Relaxed surfaces of B6UO12 (R-3)

Miller indices refer to the conventional cell with roughly a = 11.6 Å, c = 5.8 Å. A slab's termination, or an adsorbate's site, needn't be the most stable one. Unless it was free, the lattice is the bulk crystal's, which may come from another functional.

A (10-10) slab (24 B, 48 O and 4 U atoms), relaxed in r2SCAN:
76
Lattice="5.8485 0 0 0 11.3888 0 0 0 28.6109" pbc="T T F"
O 1.119 5.387 7.869
O 5.113 3.32 8.646
O 5.151 7.235 8.645
O 2.961 7.897 8.976
B 5.545 2.119 9.079
U 5.82 5.288 9.228
B 4.289 8.104 9.212
O 1.051 1.878 9.256
O 4.73 1.066 9.484
O 1.138 9.298 9.484
B 1.817 8.152 9.617
B 1.784 2.809 9.939
O 4.671 9.135 10.063
B 3.602 1.261 10.208
O 3.058 2.519 10.305
O 1.259 4.014 10.301
B 0.078 9.604 10.325
O 1.284 7.155 10.511
O 3.025 0.238 10.926
O 4.601 5.24 10.865
O 0.373 10.31 11.455
B 1.738 7.165 11.825
B 4.182 4.394 11.886
O 3.021 7.544 12.033
O 0.777 1.723 12.256
O 4.94 3.348 12.296
O 2.977 4.641 12.454
U 1.823 11.347 12.582
B 0.336 2.958 12.661
O 0.929 6.805 12.846
B 3.641 8.505 12.782
O 2.987 9.663 13.07
O 4.929 8.279 13.181
B 5.579 7.093 13.427
O 1.072 3.722 13.521
B 2.303 4.285 13.59
O 3.037 1.131 13.78
O 5.069 6.171 14.292
O 0.78 10.912 14.319
O 2.812 4.564 14.831
B 3.546 1.41 15.021
O 4.776 1.973 15.09
B 0.27 9.99 15.184
O 0.92 8.804 15.43
O 2.861 7.42 15.54
B 2.207 8.578 15.829
O 4.92 10.278 15.765
B 5.512 2.736 15.949
U 4.026 5.736 16.029
O 2.871 1.053 16.157
O 0.908 2.347 16.315
O 5.072 3.971 16.355
O 2.828 9.539 16.578
B 1.667 1.301 16.725
B 4.11 9.918 16.786
O 5.475 6.773 17.156
O 1.248 0.454 17.746
O 2.824 5.457 17.685
O 4.564 9.928 18.099
O 4.589 1.68 18.31
O 2.791 3.176 18.306
B 5.77 7.479 18.286
B 2.247 4.433 18.403
O 1.178 7.948 18.548
B 4.064 2.886 18.672
B 4.031 8.931 18.994
O 1.118 4.629 19.127
O 4.71 7.785 19.126
U 0.028 0.407 19.383
O 4.798 3.817 19.355
B 1.56 8.979 19.399
B 0.303 3.575 19.532
O 2.887 9.187 19.635
O 0.735 2.375 19.965
O 0.698 9.848 19.966
O 4.73 0.308 20.742
